Relaxed structures from a DFT study of these cases:
- bis(ethylcyclopentadienyl)ruthenium adsorbed on a full inhibitor layer of aniline (bound by aniline → C6H6N* + ½ H2; 5.4 per nm²) on bare Cu(111)
- the reaction [C6H6N]* + Ru(EtCp)2 → EtCp* + [C6H6N]Ru(EtCp) (Ru(EtCp)2 = bis(ethylcyclopentadienyl)ruthenium) at a full inhibitor layer of aniline (bound by aniline → C6H6N* + ½ H2; 5.4 per nm²) on bare Cu(111)
- the reaction Ru(EtCp)2 → Ru(EtCp)* + EtCp* (Ru(EtCp)2 = bis(ethylcyclopentadienyl)ruthenium) at a full inhibitor layer of aniline (bound by aniline → C6H6N* + ½ H2; 5.4 per nm²) on bare Cu(111)
- bis(ethylcyclopentadienyl)ruthenium adsorbed on a full inhibitor layer of aniline (bound by aniline → C6H6N* + ½ H2; 5.4 per nm²), less one molecule per cell, on bare Cu(111)
- the reaction Ru(EtCp)2 → C14H17Ru* + H* (by C-H scission; Ru(EtCp)2 = bis(ethylcyclopentadienyl)ruthenium) at a full inhibitor layer of aniline (bound by aniline → C6H6N* + ½ H2; 5.4 per nm²), less one molecule per cell, on bare Cu(111)
- the reaction Ru(EtCp)2 → Ru(EtCp)* + EtCp* (Ru(EtCp)2 = bis(ethylcyclopentadienyl)ruthenium) at a full inhibitor layer of aniline (bound by aniline → C6H6N* + ½ H2; 5.4 per nm²), less one molecule per cell, on bare Cu(111)
- the reaction [C6H6N]* + Ru(EtCp)2 → EtCp* + [C6H6N]Ru(EtCp) (Ru(EtCp)2 = bis(ethylcyclopentadienyl)ruthenium) at a full inhibitor layer of aniline (bound by aniline → C6H6N* + ½ H2; 5.4 per nm²), less one molecule per cell, on bare Cu(111)

They can include metastable forms and reference structures, such as a clean host or a free molecule. Learned potentials proposed many of the starting structures, and made any amorphous part.

A slab (C43Cu108H45N6), relaxed in r2SCAN+rVV10 with the first 54 atoms held:
202
Lattice="13.0813 0 0 -6.5407 11.3288 0 0 0 32.5" pbc="T T F"
Cu 2.907 0 6
Cu 7.267 0 6
Cu 11.628 0 6
Cu 0.727 1.259 6
Cu 5.087 1.259 6
Cu 9.448 1.259 6
Cu -1.454 2.518 6
Cu 2.907 2.518 6
Cu 7.267 2.518 6
Cu 0.727 3.776 6
Cu 5.087 3.776 6
Cu 9.448 3.776 6
Cu -1.454 5.035 6
Cu 2.907 5.035 6
Cu 7.267 5.035 6
Cu -3.634 6.294 6
Cu 0.727 6.294 6
Cu 5.087 6.294 6
Cu -1.454 7.553 6
Cu 2.907 7.553 6
Cu 7.267 7.553 6
Cu -3.634 8.811 6
Cu 0.727 8.811 6
Cu 5.087 8.811 6
Cu -5.814 10.07 6
Cu -1.453 10.07 6
Cu 2.907 10.07 6
Cu 1.454 0 8.056
Cu 5.814 0 8.056
Cu 10.174 0 8.056
Cu -0.727 1.259 8.056
Cu 3.634 1.259 8.056
Cu 7.994 1.259 8.056
Cu 1.454 2.518 8.056
Cu 5.814 2.518 8.056
Cu 10.174 2.518 8.056
Cu -0.727 3.776 8.056
Cu 3.634 3.776 8.056
Cu 7.994 3.776 8.056
Cu -2.907 5.035 8.056
Cu 1.454 5.035 8.056
Cu 5.814 5.035 8.056
Cu -0.727 6.294 8.056
Cu 3.634 6.294 8.056
Cu 7.994 6.294 8.056
Cu -2.907 7.553 8.056
Cu 1.454 7.553 8.056
Cu 5.814 7.553 8.056
Cu -5.087 8.811 8.056
Cu -0.727 8.811 8.056
Cu 3.634 8.811 8.056
Cu -2.907 10.07 8.056
Cu 1.454 10.07 8.056
Cu 5.814 10.07 8.056
Cu -2.177 6.281 10.048
Cu 6.546 1.227 10.108
Cu 10.888 1.23 10.066
Cu 2.179 1.273 10.135
Cu -0.003 2.468 10.107
Cu 4.365 2.509 10.087
Cu 8.705 2.509 10.065
Cu 2.188 3.767 10.111
Cu 10.896 3.757 10.067
Cu 0.009 5.038 10.092
Cu 8.682 5.016 10.076
Cu 2.169 6.276 10.073
Cu 6.535 6.288 10.142
Cu 4.38 7.535 10.067
Cu 8.696 7.556 10.142
Cu -2.188 8.786 10.087
Cu 2.148 8.837 10.072
Cu 6.542 8.769 10.112
Cu -4.355 10.04 10.12
Cu 4.38 10.023 10.11
Cu -0.047 10.064 10.149
Cu -6.526 11.32 10.092
Cu -2.225 11.303 10.133
Cu 2.152 11.319 10.096
Cu 6.501 3.792 10.165
Cu 4.338 5.026 10.178
Cu 0.031 7.551 10.161
Cu -3.56 6.212 12.003
Cu 2.881 7.619 11.968
Cu 7.237 10.029 12.045
Cu 5.103 1.206 12.062
Cu 9.446 1.269 12.077
Cu 7.291 2.504 12.096
Cu 11.593 2.481 12.107
Cu 0.679 3.713 12.054
Cu 9.452 3.731 12.096
Cu -1.459 4.974 12.08
Cu -1.445 7.47 12.082
Cu 2.958 10.088 12.086
Cu 5.082 11.323 12.083
Cu 2.815 0.052 12.187
Cu 2.966 2.562 12.161
Cu 7.282 5.038 12.211
Cu 2.777 5.094 12.184
Cu 4.989 6.29 12.152
Cu -3.62 8.73 12.189
Cu 0.725 8.823 12.234
Cu 5.116 8.807 12.205
Cu -1.541 10.017 12.178
Cu 0.731 11.327 12.249
Cu 0.667 1.242 12.283
Cu 5.103 3.765 12.269
Cu 0.683 6.297 12.267
H 7.663 7.385 13.262
N 3.979 3.215 13.847
N 5.094 7.613 13.774
N -2.68 9.433 13.819
N 0.719 10.118 13.828
N 1.799 0.663 13.869
N 1.806 5.835 13.886
C 7.278 6.578 13.882
H 6.144 1.603 14.042
H 7.52 9.409 14.015
H 9.553 0.165 14.053
H 0.009 3.813 14.053
H -3.092 10.329 14.076
H 2.221 1.528 14.202
H 3.376 3.97 14.168
H 9.207 5.654 14.194
H 2.329 6.656 14.183
C 5.938 6.678 14.344
H -2.05 6.834 14.285
H -0.19 9.949 14.257
C 8.147 5.623 14.436
H 4.271 7.752 14.355
C 1.704 9.961 14.816
C 2.9 10.695 14.789
C 5.606 1.759 14.981
C 4.468 2.573 14.995
C 0.406 4.161 15.011
C 1.321 5.221 15.045
C -2.295 8.837 15.023
C -5.586 9.954 14.963
C -5.191 11.294 15.004
C -1.977 7.489 15.154
C 7.698 4.715 15.387
C 5.539 5.81 15.38
H 4.806 11.089 15.694
H 8.366 3.955 15.77
H 4.527 5.882 15.769
C 3.884 10.519 15.756
C 6.404 4.85 15.881
H 0.591 8.494 15.925
C 1.506 9.076 15.887
H 7.036 0.627 16.098
C 6.134 1.228 16.149
H -0.765 2.747 16.1
H 6.887 8.22 16.053
C 7.152 9.267 16.117
H -2.503 10.697 16.11
C 3.852 2.794 16.238
C -0.057 3.565 16.174
C -2.212 9.655 16.183
C 1.339 0.599 16.256
H 1.63 1.637 16.316
H 2.972 3.426 16.284
C 1.751 5.654 16.312
H -1.129 5.946 16.391
H 2.453 6.476 16.371
C -1.536 6.95 16.381
H 6.063 4.193 16.671
C 3.669 9.646 16.815
C 2.465 8.949 16.881
C 5.528 1.481 17.376
C 4.374 2.258 17.406
C 0.383 4.002 17.421
C -1.748 9.161 17.376
C 7.17 9.903 17.352
C -5.557 11.246 17.409
C 1.29 5.057 17.475
C -1.358 7.802 17.506
H 4.421 9.529 17.584
H 2.271 8.287 17.719
H 10.642 3.165 17.912
H 8.398 4.412 17.92
Cu -3.043 6.825 17.88
H 7.237 6.838 17.947
H -1.652 9.827 18.226
H 5.951 1.081 18.29
H 3.878 2.464 18.348
H 0.024 3.53 18.326
H -0.751 7.484 18.348
H 6.918 9.356 18.252
H 0.999 0.442 18.358
H 1.65 5.416 18.434
C 8.699 5.244 18.534
C 8.077 6.535 18.552
H 9.399 2.456 18.941
C 10.416 2.855 18.935
H 11.091 2.039 19.2
C 9.703 5.207 19.539
C 8.722 7.298 19.565
H -4.585 8.319 19.836
C 10.553 4.025 19.901
H -1.479 4.335 19.964
C -3.362 6.48 20.16
H 10.288 3.688 20.91
H -2.687 6.785 20.948

A molecule (C13H15NRu), relaxed in r2SCAN+rVV10:
30
C13H15NRu
N -0.532 -0.471 -1.513
C 0.777 -0.915 -1.603
C 1.133 -1.988 -2.434
C 2.448 -2.421 -2.506
C 3.439 -1.798 -1.757
C 3.095 -0.73 -0.934
C 1.784 -0.29 -0.856
H -1.116 -0.988 -2.178
H 0.364 -2.481 -3.02
H 2.699 -3.253 -3.154
H 4.466 -2.138 -1.814
H 3.858 -0.231 -0.348
H 1.51 0.545 -0.224
Ru -1.677 0.737 -0.542
C -3.004 1.39 1.045
C -1.684 1.102 1.529
C -1.343 0.121 2.602
C 0.015 -0.549 2.43
C -0.781 1.995 0.834
C -1.559 2.798 -0.074
C -2.927 2.421 0.072
H -3.899 0.863 1.339
H -1.38 0.641 3.568
H -2.13 -0.638 2.635
H 0.195 -1.267 3.231
H 0.827 0.18 2.454
H 0.066 -1.073 1.475
H 0.283 2.077 0.995
H -1.177 3.554 -0.743
H -3.751 2.806 -0.508
